Relaxed surfaces of FeRu2B (P63/mmc)

Miller indices refer to the conventional cell with roughly a = 2.8 Å, c = 14.1 Å. A slab's termination, or an adsorbate's site, needn't be the most stable one. Unless it was free, the lattice is the bulk crystal's, which may come from another functional.

A (0001) slab (8 B, 8 Fe and 16 Ru atoms), relaxed in r2SCAN with the first 12 atoms held:
32
Lattice="4.847 0 0 0 5.5851 0 0 0 26.1983" pbc="T T F"
Fe 2.423 1.431 12.086
Fe 0 2.758 12.086
Fe 2.423 4.223 12.086
Fe 0 5.551 12.086
Ru 3.242 0.019 14.112
Ru 0.818 1.377 14.112
Ru 3.242 2.812 14.112
Ru 0.818 4.17 14.112
B 2.428 1.412 15.537
B 0.004 2.777 15.537
B 2.428 4.204 15.537
B 0.004 5.57 15.537
Ru 1.605 0.002 7.287
Ru 4.028 1.395 7.287
Ru 1.605 2.794 7.287
Ru 4.028 4.187 7.287
B 2.416 1.401 8.622
B 4.84 2.788 8.622
B 2.416 4.194 8.622
B 4.84 5.58 8.622
Ru 1.605 0.019 10.087
Ru 4.029 1.377 10.087
Ru 1.605 2.811 10.087
Ru 4.029 4.17 10.087
Ru 3.235 0.016 16.971
Ru 0.812 1.38 16.971
Ru 3.235 2.809 16.971
Ru 0.812 4.172 16.971
Fe 2.418 1.42 18.928
Fe 4.841 2.769 18.928
Fe 2.418 4.213 18.928
Fe 4.841 5.561 18.928

A (10-10) slab (24 B, 24 Fe and 48 Ru atoms), relaxed in r2SCAN:
96
Lattice="5.5851 0 0 0 13.8041 0 0 0 28.1741" pbc="T T F"
Ru 2.791 8.889 7.329
Ru 5.583 8.889 7.329
Ru 2.791 11.817 7.329
Ru 5.583 11.817 7.329
B 1.394 10.353 7.903
B 4.187 10.353 7.903
Fe 1.397 6.915 8.095
Fe 4.19 6.915 8.095
Fe 1.397 13.791 8.095
Fe 4.19 13.791 8.095
B 1.403 3.451 8.266
B 4.195 3.451 8.266
Ru 0.009 2.036 8.835
Ru 2.801 2.036 8.835
Ru 0.009 4.866 8.835
Ru 2.801 4.866 8.835
Ru 1.366 8.946 9.623
Ru 4.159 8.946 9.623
Ru 1.366 11.761 9.623
Ru 4.159 11.761 9.623
B 2.788 3.451 10.464
B 5.58 3.451 10.464
Fe 2.766 6.919 10.482
Fe 5.559 6.919 10.482
B 2.767 10.353 10.474
B 5.559 10.353 10.474
Fe 2.766 13.787 10.482
Fe 5.559 13.787 10.482
Ru 1.385 2.02 11.26
Ru 4.178 2.02 11.26
Ru 1.385 4.882 11.26
Ru 4.178 4.882 11.26
Ru 0.017 8.93 12.075
Ru 2.809 8.93 12.075
Ru 0.017 11.776 12.075
Ru 2.809 11.776 12.075
B 1.414 3.451 12.866
B 4.206 3.451 12.866
Fe 1.435 6.905 12.883
Fe 4.227 6.905 12.883
B 1.411 10.353 12.89
B 4.203 10.353 12.89
Fe 1.435 13.801 12.883
Fe 4.227 13.801 12.883
Ru 0.02 2.026 13.675
Ru 2.812 2.026 13.675
Ru 0.02 4.876 13.675
Ru 2.812 4.876 13.675
Ru 1.376 8.928 14.499
Ru 4.169 8.928 14.499
Ru 1.376 11.778 14.499
Ru 4.169 11.778 14.499
Fe 2.754 0.003 15.291
Fe 5.547 0.003 15.291
B 2.778 3.451 15.284
B 5.571 3.451 15.284
Fe 2.754 6.899 15.291
Fe 5.547 6.899 15.291
B 2.775 10.353 15.308
B 5.568 10.353 15.308
Ru 1.38 2.028 16.099
Ru 4.172 2.028 16.099
Ru 1.38 4.874 16.099
Ru 4.172 4.874 16.099
Ru 0.011 8.922 16.914
Ru 2.804 8.922 16.914
Ru 0.011 11.784 16.914
Ru 2.804 11.784 16.914
Fe 1.423 0.017 17.692
Fe 4.215 0.017 17.692
B 1.422 3.451 17.7
B 4.215 3.451 17.7
Fe 1.423 6.885 17.692
Fe 4.215 6.885 17.692
B 1.401 10.353 17.71
B 4.194 10.353 17.71
Ru 0.03 2.044 18.551
Ru 2.823 2.044 18.551
Ru 0.03 4.859 18.551
Ru 2.823 4.859 18.551
Ru 1.388 8.938 19.339
Ru 4.18 8.938 19.339
Ru 1.388 11.768 19.339
Ru 4.18 11.768 19.339
B 2.786 10.353 19.908
B 5.579 10.353 19.908
Fe 2.792 0.013 20.079
Fe 5.584 0.013 20.079
Fe 2.792 6.889 20.079
Fe 5.584 6.889 20.079
B 0.002 3.451 20.271
B 2.795 3.451 20.271
Ru 1.398 1.987 20.845
Ru 4.191 1.987 20.845
Ru 1.398 4.915 20.845
Ru 4.191 4.915 20.845

A (10-12) slab (24 B, 24 Fe and 48 Ru atoms), relaxed in r2SCAN:
96
Lattice="5.5851 0 0 0 14.6303 0 0 0 28.1313" pbc="T T F"
B 1.395 3.919 7.486
B 4.188 3.919 7.486
Ru 2.792 2.437 7.591
Ru 5.584 2.437 7.591
Ru 0.003 9.429 8.344
Ru 2.796 9.429 8.344
Ru 0 5.145 8.437
Ru 2.793 5.145 8.437
Fe 1.387 7.291 8.397
Fe 4.18 7.291 8.397
Fe 0.004 14.578 8.494
Fe 2.796 14.578 8.494
Ru 0.007 12.197 9.225
Ru 2.799 12.197 9.225
B 1.4 10.622 9.335
B 4.192 10.622 9.335
B 2.787 3.223 9.491
B 5.579 3.223 9.491
Ru 1.39 1.587 9.823
Ru 4.183 1.587 9.823
Ru 1.37 8.705 10.505
Ru 4.163 8.705 10.505
Ru 1.382 4.308 10.724
Ru 4.175 4.308 10.724
Fe 2.768 6.503 10.658
Fe 5.561 6.503 10.658
Fe 1.451 13.799 10.686
Fe 4.243 13.799 10.686
Ru 1.366 11.375 11.43
Ru 4.159 11.375 11.43
B 1.41 2.443 11.805
B 4.203 2.443 11.805
B 2.768 9.761 11.761
B 5.561 9.761 11.761
Ru 0.019 0.83 12.113
Ru 2.812 0.83 12.113
Ru 0.018 7.886 12.82
Ru 2.811 7.886 12.82
Fe 1.433 5.707 12.923
Fe 4.226 5.707 12.923
Fe 2.752 13.009 12.927
Fe 5.545 13.009 12.927
Ru 0.017 3.53 13.023
Ru 2.809 3.53 13.023
Ru 0.018 10.584 13.747
Ru 2.811 10.584 13.747
B 1.413 8.969 14.043
B 4.205 8.969 14.043
B 2.776 1.647 14.088
B 5.569 1.647 14.088
Ru 1.378 0.032 14.385
Ru 4.171 0.032 14.385
Ru 1.38 7.086 15.109
Ru 4.172 7.086 15.109
Fe 2.756 4.909 15.208
Fe 5.548 4.909 15.208
Fe 1.437 12.238 15.204
Fe 4.229 12.238 15.204
Ru 1.378 2.729 15.311
Ru 4.171 2.729 15.311
Ru 1.377 9.785 16.019
Ru 4.17 9.785 16.019
B 2.779 8.173 16.326
B 5.571 8.173 16.326
B 1.421 0.855 16.37
B 4.213 0.855 16.37
Ru 0.03 13.871 16.701
Ru 2.822 13.871 16.701
Ru 0.014 6.308 17.408
Ru 2.807 6.308 17.408
Fe 2.738 11.447 17.445
Fe 5.531 11.447 17.445
Fe 1.421 4.113 17.474
Fe 4.213 4.113 17.474
Ru 0.026 1.911 17.626
Ru 2.819 1.911 17.626
Ru 0.006 9.029 18.308
Ru 2.799 9.029 18.308
B 1.402 7.393 18.64
B 4.195 7.393 18.64
B 2.789 14.624 18.797
B 5.582 14.624 18.797
Ru 1.39 13.049 18.906
Ru 4.182 13.049 18.906
Fe 1.393 10.668 19.637
Fe 4.185 10.668 19.637
Fe 0.009 3.325 19.735
Fe 2.802 3.325 19.735
Ru 1.396 5.471 19.694
Ru 4.189 5.471 19.694
Ru 1.393 1.187 19.787
Ru 4.186 1.187 19.787
Ru 1.397 8.179 20.54
Ru 4.19 8.179 20.54
B 0.001 6.697 20.645
B 2.794 6.697 20.645

A (11-20) slab (16 B, 16 Fe and 32 Ru atoms), relaxed in r2SCAN:
64
Lattice="4.847 0 0 0 13.8041 0 0 0 24.2322" pbc="T T F"
Ru 4.089 1.892 7.272
Ru 4.088 5.01 7.272
Ru 0.759 8.794 7.272
Ru 0.758 11.912 7.272
Fe 2.423 0 7.432
Fe 2.423 6.902 7.432
B 3.132 3.451 8.232
B 1.715 10.353 8.232
B 0.084 3.451 8.481
B 4.763 10.353 8.481
Fe 0 0 8.646
Ru 1.616 2.012 8.649
Ru 1.616 4.889 8.649
Fe 0 6.902 8.646
Ru 3.231 8.915 8.649
Ru 3.231 11.792 8.649
Ru 4.041 2.036 9.993
Ru 4.041 4.865 9.994
Ru 0.806 8.939 9.994
Ru 0.806 11.768 9.993
Fe 2.423 0 10.106
B 2.411 3.451 10.059
Fe 2.423 6.902 10.105
B 2.436 10.353 10.059
Fe 0 0 11.386
B 4.836 3.451 11.399
Fe 0 6.902 11.387
B 0.011 10.353 11.399
Ru 1.606 2.026 11.451
Ru 1.605 4.877 11.451
Ru 3.242 8.927 11.451
Ru 3.241 11.778 11.451
Fe 2.423 0 12.846
Ru 4.029 2.026 12.781
B 2.412 3.451 12.833
Ru 4.029 4.877 12.782
Fe 2.423 6.902 12.845
Ru 0.818 8.927 12.782
B 2.435 10.353 12.833
Ru 0.818 11.778 12.781
Fe 0 0 14.127
Fe 0 6.902 14.127
Ru 1.618 2.036 14.239
B 4.835 3.451 14.173
Ru 1.618 4.865 14.238
Ru 3.229 8.939 14.238
B 0.012 10.353 14.173
Ru 3.229 11.768 14.239
Fe 2.423 0 15.586
Ru 4.039 2.012 15.583
Ru 4.039 4.889 15.584
Fe 2.423 6.902 15.586
Ru 0.808 8.915 15.584
Ru 0.808 11.792 15.583
B 2.508 3.451 15.751
B 2.339 10.353 15.751
B 0.709 3.451 16
B 4.138 10.353 16
Fe 0 0 16.8
Fe 0 6.902 16.8
Ru 1.665 1.892 16.961
Ru 1.665 5.01 16.96
Ru 3.182 8.794 16.96
Ru 3.182 11.912 16.961

A (21-30) slab (24 B, 24 Fe and 48 Ru atoms), relaxed in r2SCAN:
96
Lattice="7.3951 0 0 0 13.8041 0 0 0 25.0561" pbc="T T F"
Ru 2.044 1.939 7.262
Ru 2.044 4.963 7.263
Fe 3.685 0.043 7.715
Fe 3.685 6.858 7.715
Ru 5.32 8.818 7.817
Ru 5.32 11.889 7.817
B 4.016 10.353 7.887
Ru 6.834 1.94 8.171
Ru 6.834 4.962 8.171
B 0.875 3.451 8.269
B 2.737 3.451 8.472
Fe 0.998 6.926 8.472
Fe 0.998 13.781 8.472
B 1.128 10.353 8.588
Ru 2.647 8.944 8.697
Ru 2.647 11.762 8.697
Ru 4.236 2.028 9.066
Ru 4.236 4.874 9.067
B 5.833 3.451 9.242
B 5.771 10.353 9.186
Fe 5.837 6.906 9.388
Fe 5.837 13.8 9.388
Ru 7.385 8.944 9.621
Ru 7.385 11.763 9.621
Ru 1.512 2.037 9.933
Ru 1.512 4.866 9.933
B 3.15 10.353 10.246
Fe 3.131 0.016 10.273
B 3.127 3.451 10.302
Fe 3.131 6.886 10.273
Ru 4.737 8.927 10.507
Ru 4.737 11.78 10.507
Ru 6.31 2.033 10.869
Ru 6.311 4.869 10.869
Fe 0.53 0.001 11.201
B 0.495 3.451 11.201
Fe 0.53 6.901 11.201
B 0.533 10.353 11.162
Ru 2.106 8.923 11.45
Ru 2.106 11.784 11.45
Ru 3.657 2.029 11.793
Ru 3.657 4.874 11.793
Fe 5.24 0.003 12.045
Fe 5.24 6.899 12.046
B 5.24 10.353 12.031
B 5.267 3.451 12.082
Ru 6.832 8.931 12.342
Ru 6.832 11.776 12.342
Ru 1.044 2.029 12.714
Ru 1.044 4.874 12.714
B 2.636 3.451 13.025
Fe 2.636 6.905 13.011
B 2.609 10.353 12.974
Fe 2.636 13.801 13.01
Ru 4.219 8.931 13.263
Ru 4.219 11.776 13.263
Ru 5.77 2.021 13.606
Ru 5.77 4.882 13.606
Fe 7.346 -0.001 13.855
B 7.343 3.451 13.894
Fe 7.346 6.903 13.855
B 7.381 10.353 13.855
Ru 1.566 8.935 14.187
Ru 1.565 11.771 14.187
Ru 3.139 2.025 14.55
Ru 3.139 4.878 14.55
B 4.726 3.451 14.81
Fe 4.745 6.918 14.783
B 4.749 10.353 14.754
Fe 4.745 13.788 14.783
Ru 6.364 8.939 15.123
Ru 6.364 11.768 15.123
Ru 0.491 2.042 15.435
Ru 0.491 4.861 15.435
Fe 2.039 0.004 15.668
Fe 2.039 6.898 15.668
B 2.043 10.353 15.814
B 2.105 3.451 15.87
Ru 3.64 8.93 15.99
Ru 3.64 11.776 15.989
Ru 5.229 2.042 16.359
Ru 5.229 4.86 16.359
B 6.748 3.451 16.468
Fe 6.878 0.024 16.584
Fe 6.878 6.879 16.584
B 5.139 10.353 16.584
B 7.001 10.353 16.787
Ru 1.042 8.842 16.885
Ru 1.042 11.864 16.885
Ru 2.556 1.916 17.239
B 3.86 3.451 17.169
Ru 2.556 4.987 17.239
Fe 4.191 6.945 17.341
Fe 4.191 13.76 17.341
Ru 5.832 8.841 17.794
Ru 5.832 11.865 17.793

A (10-14) slab (24 B, 24 Fe and 48 Ru atoms), relaxed in r2SCAN:
96
Lattice="5.5851 0 0 0 16.8679 0 0 0 25.3254" pbc="T T F"
Ru 1.38 9.079 7.316
Ru 4.161 9.075 7.312
Ru 0.002 5.421 7.58
Ru 2.811 5.444 7.585
B 4.235 15.545 7.632
Fe 2.765 2.781 7.738
B 1.392 6.973 7.653
B 4.21 6.984 7.672
Fe 5.546 11.134 7.725
Fe 2.777 11.164 7.739
Fe 5.58 2.65 7.783
Ru 0.106 0.136 7.886
Ru 2.78 0.209 7.917
B 2.632 14.961 8.028
Ru 4.199 13.436 8.142
Ru 1.369 13.292 8.181
Ru 0.013 7.719 9.181
Ru 2.798 7.718 9.182
Ru 1.376 3.947 9.483
Ru 4.177 3.944 9.481
Fe 4.257 1.362 9.642
B 2.773 5.614 9.628
B 5.565 5.617 9.624
B 0.017 14.029 9.623
B 2.785 14.008 9.645
Fe 1.454 1.372 9.715
Fe 1.415 9.794 9.678
Fe 4.209 9.794 9.677
Ru 1.398 15.696 9.773
Ru 4.211 15.696 9.817
Ru 0.015 11.938 10.156
Ru 2.803 11.938 10.153
Ru 1.376 6.281 11.14
Ru 4.165 6.28 11.139
Ru 0.026 2.571 11.503
Ru 2.819 2.57 11.498
B 1.416 4.201 11.642
B 4.206 4.199 11.637
Fe 2.756 8.418 11.649
B 1.409 12.644 11.637
B 4.208 12.643 11.629
Fe 2.76 16.851 11.641
Fe 5.547 8.417 11.651
Fe 5.564 16.856 11.659
Ru 0.022 14.277 11.775
Ru 2.814 14.27 11.782
Ru 4.175 10.548 12.14
Ru 1.379 10.552 12.134
Ru 0.02 4.911 13.125
Ru 2.815 4.907 13.13
Ru 1.381 1.189 13.483
Ru 4.172 1.182 13.489
B 2.786 2.816 13.628
B 5.572 2.816 13.635
Fe 1.438 7.041 13.616
Fe 4.233 7.042 13.614
B 2.779 11.258 13.623
B 5.574 11.261 13.627
Fe 1.434 15.475 13.623
Fe 4.216 15.472 13.605
Ru 1.376 12.889 13.767
Ru 4.169 12.888 13.762
Ru 0.029 9.179 14.126
Ru 2.819 9.178 14.124
Ru 1.391 3.521 15.112
Ru 4.18 3.521 15.109
Ru 5.568 16.631 15.448
Fe 2.74 14.088 15.549
Ru 2.796 16.632 15.491
B 4.178 1.431 15.641
B 1.409 1.451 15.619
Fe 2.78 5.665 15.587
Fe 5.572 5.665 15.588
B 1.421 9.845 15.636
B 4.214 9.843 15.64
Fe 5.523 14.097 15.623
Ru 0.017 11.515 15.783
Ru 2.818 11.513 15.781
Ru 1.397 7.741 16.082
Ru 4.182 7.741 16.083
Ru 5.581 2.023 17.123
Ru 2.826 2.168 17.083
B 1.563 0.498 17.237
Ru 1.415 15.25 17.347
Ru 4.088 15.324 17.378
Fe 1.418 4.296 17.526
Fe 4.234 4.325 17.539
Fe 1.428 12.677 17.527
Fe 4.198 12.81 17.48
B 2.803 8.487 17.611
B 5.57 8.476 17.593
B 5.544 16.782 17.633
Ru 1.384 10.016 17.68
Ru 4.193 10.039 17.684
Ru 2.814 6.381 17.949
Ru 0.034 6.384 17.953
